Relaxed surfaces of Ta24S16As16Sc (Pm)

Miller indices refer to the conventional cell with roughly a = 11.7 Å, b = 6.8 Å, c = 13.8 Å, beta = 106.4°. A slab's termination, or an adsorbate's site, needn't be the most stable one. Unless it was free, the lattice is the bulk crystal's, which may come from another functional.

A (001) slab (16 As, 16 S, 1 Sc and 24 Ta atoms), relaxed in r2SCAN with the first 24 atoms held:
57
Lattice="6.7588 0 0 0 11.6985 0 0 0 26.2975" pbc="T T F"
As 0 1.914 10.842
As 3.379 1.946 10.811
As 1.697 4.867 10.835
As 5.061 4.867 10.835
As 0 7.777 10.806
As 3.379 7.801 10.841
As 1.69 10.707 10.852
As 5.069 10.707 10.852
Ta 0 3.883 12.544
Ta 1.683 6.813 12.548
Ta 5.076 6.813 12.548
Ta 1.688 0.961 12.567
Ta 5.071 0.961 12.567
Ta 3.379 3.892 12.553
Ta 0 9.725 12.564
Ta 3.379 9.739 12.573
As 0 1.934 14.297
As 3.379 1.946 14.307
As 1.692 4.868 14.269
As 5.067 4.868 14.269
As 0 7.777 14.289
As 3.379 7.769 14.279
As 1.679 10.713 14.301
As 5.079 10.713 14.301
S 0 1.803 7.5
S 1.749 4.945 7.48
S 5.01 4.945 7.48
S 0 7.783 7.547
S 3.379 7.843 7.521
S 1.693 10.674 7.528
S 5.066 10.674 7.528
S 3.379 1.958 7.565
Sc 0 3.865 8.84
Ta 1.692 0.884 9.039
Ta 5.066 0.884 9.039
Ta 3.379 3.984 9.002
Ta 1.752 6.851 9.034
Ta 5.007 6.851 9.034
Ta 0 9.728 9.066
Ta 3.379 9.759 9.068
Ta 3.379 3.899 16.031
Ta 0 3.985 16.014
Ta 1.687 6.805 16.029
Ta 5.072 6.805 16.029
Ta 3.379 9.653 16.007
Ta 1.713 0.974 16.09
Ta 5.046 0.974 16.09
Ta 0 9.666 16.062
S 3.379 1.96 17.605
S 0 2.252 17.65
S 1.705 4.899 17.562
S 5.054 4.899 17.562
S 3.379 7.73 17.563
S 0 7.756 17.586
S 1.843 10.541 17.647
S 4.916 10.541 17.647
Ta 0 0.064 18.164

A (100) slab (16 As, 16 S, 1 Sc and 24 Ta atoms), relaxed in r2SCAN with the first 20 atoms held:
57
Lattice="6.7588 0 0 0 13.575 0 0 0 25.7831" pbc="T T F"
Ta 1.687 1.493 11.248
Ta 5.072 1.493 11.248
As 0 3.447 11.681
As 3.379 3.454 11.67
Ta 0 9.014 12.072
Ta 3.379 9.009 12.082
S 0 0.301 12.608
S 3.379 0.301 12.595
S 1.694 10.742 12.553
S 5.065 10.742 12.553
Ta 0 5.656 13.055
Ta 3.379 5.651 13.07
As 1.69 7.577 13.507
As 5.069 7.577 13.507
Ta 0 2.306 14.044
Ta 3.379 2.311 14.016
As 1.679 4.274 14.498
As 5.079 4.274 14.498
Ta 1.714 9.85 14.834
Ta 5.045 9.85 14.834
As 1.683 6.269 7.744
As 5.076 6.269 7.744
Ta 0 4.343 7.9
Ta 3.379 4.352 7.901
As 1.692 2.595 8.631
As 5.067 2.595 8.631
Ta 0 0.73 8.939
Ta 3.379 0.724 8.936
Ta 1.675 8.198 9.474
Ta 5.083 8.198 9.474
S 0 9.935 9.685
S 3.379 9.911 9.657
S 1.688 12.889 9.881
S 5.07 12.889 9.881
Ta 1.692 4.896 10.131
Ta 5.067 4.896 10.131
As 0 6.789 10.758
As 3.379 6.795 10.759
S 3.379 11.724 15.034
S 0 11.641 15.225
S 1.74 1.113 15.396
S 5.019 1.113 15.396
Ta 1.687 6.483 15.867
Ta 5.072 6.483 15.867
As 0 8.412 16.412
As 3.379 8.516 16.531
Ta 0 0.194 16.778
Ta 1.719 3.173 16.846
Ta 5.04 3.173 16.846
Ta 3.379 10.991 17.169
As 0 5.147 17.396
As 3.379 5.21 17.389
Sc 0 10.738 17.504
S 1.7 12.44 18.1
S 5.059 12.44 18.1
S 3.379 2.071 18.192
S 0 2.05 18.287

A (001) slab (32 As, 32 S, 2 Sc and 48 Ta atoms), relaxed in r2SCAN with the first 48 atoms held:
114
Lattice="11.6985 0 0 0 13.5175 0 0 0 27.9103" pbc="T T F"
As 3.902 0 12.419
As 0.992 1.697 12.448
As 9.77 3.379 12.424
As 0.992 5.061 12.448
As 3.902 6.759 12.419
As 0.992 8.456 12.448
As 9.77 10.138 12.424
As 0.992 11.82 12.448
As 9.737 0 12.454
As 6.832 1.69 12.465
As 3.927 3.379 12.454
As 6.832 5.069 12.465
As 9.737 6.759 12.454
As 6.832 8.449 12.465
As 3.927 10.138 12.454
As 6.832 11.828 12.465
Ta 0.008 0 14.157
Ta 5.85 0 14.177
Ta 2.939 1.683 14.16
Ta 8.785 1.688 14.18
Ta 0.018 3.379 14.166
Ta 5.864 3.379 14.185
Ta 2.939 5.076 14.16
Ta 8.785 5.071 14.18
Ta 0.008 6.759 14.157
Ta 5.85 6.759 14.177
Ta 2.939 8.442 14.16
Ta 8.785 8.447 14.18
Ta 0.018 10.138 14.166
Ta 5.864 10.138 14.185
Ta 2.939 11.834 14.16
Ta 8.785 11.83 14.18
As 3.903 0 15.902
As 9.758 0 15.91
As 0.993 1.692 15.882
As 6.839 1.679 15.914
As 3.895 3.379 15.892
As 9.77 3.379 15.92
As 0.993 5.067 15.882
As 6.839 5.079 15.914
As 3.903 6.759 15.902
As 9.758 6.759 15.91
As 6.839 8.438 15.914
As 0.993 8.45 15.882
As 3.895 10.138 15.892
As 9.77 10.138 15.92
As 0.993 11.826 15.882
As 6.839 11.838 15.914
Ta 0 0 7.958
S 9.652 0 9.008
S 1.052 1.756 8.999
S 1.052 11.762 8.999
S 6.816 1.692 9.135
S 3.969 3.369 9.134
S 1.066 4.994 9.095
S 6.797 5.062 9.149
S 9.618 6.759 9.111
S 1.066 8.523 9.095
S 6.797 8.456 9.149
S 3.969 10.149 9.134
S 6.816 11.826 9.135
S 3.937 0 9.154
S 9.763 3.396 9.17
S 3.904 6.759 9.163
S 9.763 10.121 9.17
Sc 11.681 6.759 10.454
Ta 2.966 4.999 10.644
Ta 2.966 8.519 10.644
Sc 0 0 10.67
Ta 5.879 0 10.675
Ta 2.997 1.708 10.671
Ta 8.736 1.734 10.678
Ta 0.04 3.39 10.665
Ta 5.881 3.367 10.681
Ta 8.719 5.071 10.66
Ta 5.853 6.759 10.686
Ta 8.719 8.447 10.66
Ta 0.04 10.127 10.665
Ta 5.881 10.151 10.681
Ta 2.997 11.809 10.671
Ta 8.736 11.784 10.678
Ta 5.815 3.311 17.65
Ta 0.101 6.759 17.643
Ta 5.815 10.206 17.65
Ta 0.018 0 17.669
Ta 5.837 0 17.672
Ta 2.924 1.681 17.663
Ta 8.785 1.683 17.672
Ta 0.029 3.377 17.658
Ta 8.81 5.034 17.696
Ta 2.936 5.064 17.655
Ta 5.816 6.759 17.691
Ta 2.936 8.453 17.655
Ta 8.81 8.483 17.696
Ta 0.029 10.141 17.658
Ta 2.924 11.836 17.663
Ta 8.785 11.834 17.672
S 3.894 0 19.2
S 9.768 0 19.188
S 0.983 1.686 19.185
S 6.823 1.656 19.193
S 3.877 3.355 19.186
S 9.779 3.365 19.202
S 1.022 5.057 19.184
S 3.895 6.759 19.201
S 1.022 8.461 19.184
S 3.877 10.163 19.186
S 9.779 10.153 19.202
S 0.983 11.832 19.185
S 6.823 11.862 19.193
S 6.711 4.857 19.261
S 10.019 6.759 19.264
S 6.711 8.66 19.261
Ta 7.818 6.759 19.8

A (100) slab (16 As, 16 S, 1 Sc and 24 Ta atoms), relaxed in r2SCAN with the first 20 atoms held:
57
Lattice="6.7588 0 0 0 13.575 0 0 0 26.1912" pbc="T T F"
As 0 6.784 11.094
As 3.379 6.758 11.127
Ta 1.687 1.493 11.656
Ta 5.072 1.493 11.656
As 0 3.447 12.089
As 3.379 3.454 12.078
Ta 0 9.014 12.48
Ta 3.379 9.009 12.49
S 0 0.301 13.016
S 3.379 0.301 13.003
S 1.694 10.742 12.961
S 5.065 10.742 12.961
Ta 0 5.656 13.463
Ta 3.379 5.651 13.478
As 1.69 7.577 13.915
As 5.069 7.577 13.915
Ta 3.379 2.311 14.424
Ta 0 2.306 14.452
As 1.679 4.274 14.906
As 5.079 4.274 14.906
S 3.379 13.49 6.817
Ta 3.379 4.337 8.208
As 1.656 6.217 8.16
As 5.103 6.217 8.16
Ta 0 4.24 8.284
Ta 3.379 0.586 8.895
As 1.756 2.594 9.128
As 5.003 2.594 9.128
Ta 0 0.76 9.384
Ta 1.675 8.196 9.855
Ta 5.083 8.196 9.855
S 0 9.933 10.123
S 3.379 9.91 10.079
S 1.739 12.947 10.243
S 5.02 12.947 10.243
Ta 1.686 4.857 10.528
Ta 5.072 4.857 10.528
Ta 1.687 9.817 15.248
Ta 5.072 9.817 15.248
S 3.379 11.689 15.442
S 0 11.636 15.642
S 1.743 1.113 15.823
S 5.015 1.113 15.823
Ta 1.73 6.465 16.274
Ta 5.028 6.465 16.274
As 0 8.364 16.825
As 3.379 8.482 16.945
Ta 0 0.162 17.196
Ta 1.568 3.191 17.175
Ta 5.191 3.191 17.175
Ta 3.379 10.961 17.572
As 0 5.194 17.775
As 3.379 4.909 17.862
Sc 0 10.715 17.911
S 1.703 12.421 18.522
S 5.056 12.421 18.522
S 0 2.065 18.74

A (10-1) slab (32 As, 32 S, 2 Sc and 48 Ta atoms), relaxed in r2SCAN with the first 65 atoms held:
114
Lattice="6.7588 0 0 0 15.1816 0 0 0 34.2635" pbc="T T F"
As 3.379 9.046 11.73
As 0 9.089 11.727
Ta 1.719 11.085 11.833
Ta 5.039 11.085 11.833
As 1.679 4.581 12.443
As 5.079 4.581 12.443
Ta 0 6.578 12.491
Ta 3.379 6.564 12.498
Ta 1.692 2.067 13.206
Ta 5.067 2.067 13.206
S 0 0.203 13.337
S 3.379 0.264 13.286
S 0 11.862 13.423
S 3.379 11.864 13.454
As 1.69 7.539 14.215
As 5.069 7.539 14.215
Ta 0 9.568 14.309
Ta 3.379 9.557 14.311
As 0 3.079 14.947
As 3.379 3.065 14.952
Ta 1.688 5.063 15.004
Ta 5.071 5.063 15.004
Ta 3.379 0.573 15.739
Ta 0 0.551 15.761
S 1.695 13.947 15.789
S 5.063 13.947 15.789
S 1.694 10.378 15.909
S 5.065 10.378 15.909
As 0 6.051 16.71
As 3.379 6.06 16.753
Ta 1.714 8.092 16.788
Ta 5.045 8.092 16.788
As 1.692 1.592 17.475
As 5.067 1.592 17.475
Ta 0 3.577 17.52
Ta 3.379 3.564 17.524
Ta 1.687 14.259 18.224
Ta 5.072 14.259 18.224
S 0 12.45 18.261
S 3.379 12.46 18.252
S 3.379 8.865 18.417
S 0 8.957 18.435
As 1.697 4.534 19.244
As 5.061 4.534 19.244
Sc 0 6.615 19.334
Ta 3.379 6.577 19.339
As 0 0.075 19.959
As 3.379 0.087 19.957
Ta 1.683 2.064 20.03
Ta 5.076 2.064 20.03
S 1.748 10.939 20.726
S 5.011 10.939 20.726
Ta 0 12.741 20.709
Ta 3.379 12.766 20.694
S 1.7 7.43 20.997
S 5.059 7.43 20.997
Ta 0 9.327 20.973
As 3.379 3.017 21.756
As 0 3.06 21.753
Ta 1.719 5.056 21.858
Ta 5.039 5.056 21.858
Ta 0 0.549 22.517
Ta 3.379 0.535 22.524
As 1.679 13.733 22.468
As 5.079 13.733 22.468
As 1.709 7.39 7.257
As 5.049 7.39 7.257
S 3.379 13.624 7.588
Ta 0 9.22 7.816
Ta 3.379 9.265 7.795
S 3.379 3.306 8.14
S 0 3.3 8.166
Ta 1.686 5.041 8.376
Ta 5.073 5.041 8.376
S 0 15.049 8.52
As 1.669 10.628 9.141
As 5.09 10.628 9.141
Sc 0 12.753 9.275
Ta 3.379 12.555 9.494
Ta 1.688 8.107 9.886
Ta 5.071 8.107 9.886
As 0 6.075 9.967
As 3.379 6.088 9.96
S 1.762 1.797 10.719
S 4.997 1.797 10.719
Ta 0 3.576 10.688
Ta 3.379 3.619 10.668
Ta 0 0.218 10.815
S 1.696 13.463 11.013
S 5.063 13.463 11.013
S 3.379 9.398 23.185
Ta 1.654 11.234 23.224
Ta 5.104 11.234 23.224
S 0 9.31 23.339
S 0 5.856 23.467
S 3.379 5.861 23.504
As 1.689 1.564 24.173
As 5.07 1.564 24.173
Ta 3.379 3.54 24.319
Ta 0 3.586 24.307
Ta 1.654 14.296 25.021
Ta 5.105 14.296 25.021
As 3.379 12.268 25.125
As 0 12.296 25.194
Ta 3.379 9.84 25.477
Ta 0 9.854 25.59
S 1.687 4.264 26.072
S 5.072 4.264 26.072
Ta 1.944 1.969 26.6
Ta 4.815 1.969 26.6
As 3.379 15.007 26.837
As 0 0.219 26.883
S 1.709 9.065 26.953
S 5.05 9.065 26.953

A (210) slab (48 As, 48 S, 3 Sc and 72 Ta atoms), relaxed in r2SCAN with the first 61 atoms held:
171
Lattice="13.575 0 0 3.339 17.5622 0 0 0 27.8557" pbc="T T F"
Ta 3.725 5.137 11.691
Ta 5.367 13.879 11.73
As 5.12 2.912 11.765
As 6.817 11.684 11.776
S 1.063 0.439 12.116
S 12.472 4.758 12.095
S 2.833 9.217 12.111
Ta 11.269 6.961 12.178
S 14.09 13.544 12.172
Ta 12.907 15.703 12.224
As 8.471 2.275 12.533
Ta 7.085 4.497 12.504
As 10.121 11.077 12.508
Ta 8.734 13.283 12.505
Ta 2.862 2.043 12.813
As 5.998 8.604 12.843
Ta 4.566 10.814 12.825
As 7.649 17.388 12.851
S 1.925 6.155 13.148
S 13.274 10.487 13.22
S 3.668 14.884 13.211
S 11.589 1.672 13.26
Ta 10.433 3.856 13.271
Ta 12.082 12.649 13.263
Ta 6.234 1.404 13.583
As 9.301 7.964 13.599
Ta 7.923 10.183 13.586
As 10.939 16.758 13.602
As 5.159 5.528 13.905
Ta 3.725 7.776 13.88
As 6.791 14.307 13.908
Ta 5.367 16.526 13.925
S 1.063 3.024 14.261
Ta 13.377 5.237 14.255
S 12.472 7.449 14.327
Ta 11.264 9.579 14.314
S 2.833 11.811 14.263
S 14.09 16.154 14.336
Ta 9.569 0.762 14.358
As 8.464 4.886 14.679
Ta 7.085 7.095 14.659
As 10.128 13.672 14.673
Ta 8.734 15.874 14.654
Sc 2.84 4.664 14.946
As 4.31 2.415 14.999
As 5.998 11.205 15
Ta 4.561 13.422 14.975
S 2.001 8.721 15.349
Ta 10.433 6.46 15.431
S 13.274 13.079 15.387
Ta 12.082 15.246 15.417
S 3.644 17.473 15.384
S 11.593 4.222 15.479
Ta 6.229 4.013 15.732
Ta 7.919 12.794 15.731
As 7.6 1.794 15.757
As 9.301 10.581 15.769
Ta 2.028 1.519 16.045
Ta 3.725 10.339 16.006
As 5.12 8.115 16.08
As 6.817 16.886 16.091
S 12.722 8.35 7.1
As 8.049 15.47 7.524
S 2.74 4.02 7.709
S 4.495 12.76 7.716
S 15.799 16.8 7.657
As 10.075 5.674 7.977
As 11.824 14.62 8.079
Ta 11.291 1.168 8.255
As 6.081 3.396 8.349
Ta 10.162 16.469 8.351
Ta 12.805 10.228 8.481
As 7.72 12.086 8.453
Ta 8.467 7.487 8.622
Ta 6.13 14.097 8.601
Ta 4.367 5.264 8.716
S 1.833 1.01 8.816
S 3.742 9.698 8.835
S 13.234 5.225 8.89
S 14.912 14.009 8.946
As 9.364 2.646 9.094
Ta 12.068 7.199 9.083
As 10.921 11.636 9.083
Ta 13.832 16.139 9.162
Ta 9.502 13.865 9.276
Ta 7.901 4.948 9.388
As 6.792 9.108 9.499
As 5.226 0.457 9.565
Ta 3.646 2.665 9.598
Ta 5.316 11.345 9.613
Ta 13.359 0.044 9.824
S 2.836 6.688 9.897
S 4.461 15.368 9.902
S 12.454 2.248 10.042
Ta 11.217 4.334 10.015
Ta 12.953 13.195 10.047
S 14.257 11.013 10.065
Ta 7.128 1.977 10.32
As 10.108 8.459 10.296
Ta 8.72 10.683 10.349
As 11.763 17.251 10.303
Sc 6.197 17.114 10.559
As 5.957 6.037 10.677
Ta 4.545 8.319 10.661
As 7.618 14.785 10.742
Ta 10.437 1.242 11.138
S 1.972 3.533 11.078
S 13.275 7.863 11.094
Ta 12.057 10.046 11.101
S 3.649 12.279 11.074
S 15.001 16.565 11.266
Ta 7.929 7.571 11.428
As 10.936 14.153 11.427
Ta 9.566 16.383 11.386
As 9.314 5.347 11.488
S 16.267 14.336 16.348
S 12.464 9.943 16.351
S 10.749 1.174 16.472
S 14.641 5.628 16.475
Ta 11.262 12.183 16.542
Ta 9.571 3.326 16.554
Ta 5.431 0.961 16.847
As 8.502 7.512 16.819
Ta 7.099 9.717 16.849
As 10.097 16.286 16.814
Ta 4.544 15.906 16.944
As 4.334 5.076 17.139
As 5.99 13.864 17.139
Ta 2.857 7.267 17.215
S 15.43 11.234 17.519
Ta 8.755 0.311 17.631
S 11.587 6.901 17.599
Ta 10.449 9.093 17.603
S 13.282 15.725 17.552
Ta 3.712 12.796 17.849
As 7.606 4.394 17.944
S 0.531 2.121 17.965
Ta 6.292 6.661 17.972
As 9.242 13.312 17.977
Ta 7.83 15.643 18.133
As 3.515 1.985 18.242
Ta 2.079 4.169 18.245
As 5.18 10.657 18.232
Ta 13.198 10.41 18.448
Ta 9.527 5.979 18.536
Ta 11.284 14.73 18.513
S 10.871 3.934 18.682
Ta 7.089 12.255 18.721
S 12.699 12.747 18.726
S 14.645 8.378 18.845
Ta 1.949 0.034 18.896
Ta 5.381 3.561 18.907
As 6.798 1.428 19.096
As 8.496 10.124 19.147
S 3.327 16.198 19.099
Ta 10.659 11.553 19.255
Ta 9.03 2.64 19.373
Sc 2.921 10.045 19.421
As 4.198 7.595 19.547
Ta 6.389 8.794 19.636
Ta 4.947 14.456 19.605
Ta 4.678 0.221 19.783
S 10.082 0.684 19.786
S 13.923 4.767 19.922
Ta 1.97 6.365 19.943
S 11.587 9.401 19.932
As 10.008 16.159 20.04
As 7.885 6.891 20.238
S 3.512 12.658 20.341
As 3.867 4.761 20.477
As 6.603 15.96 20.7
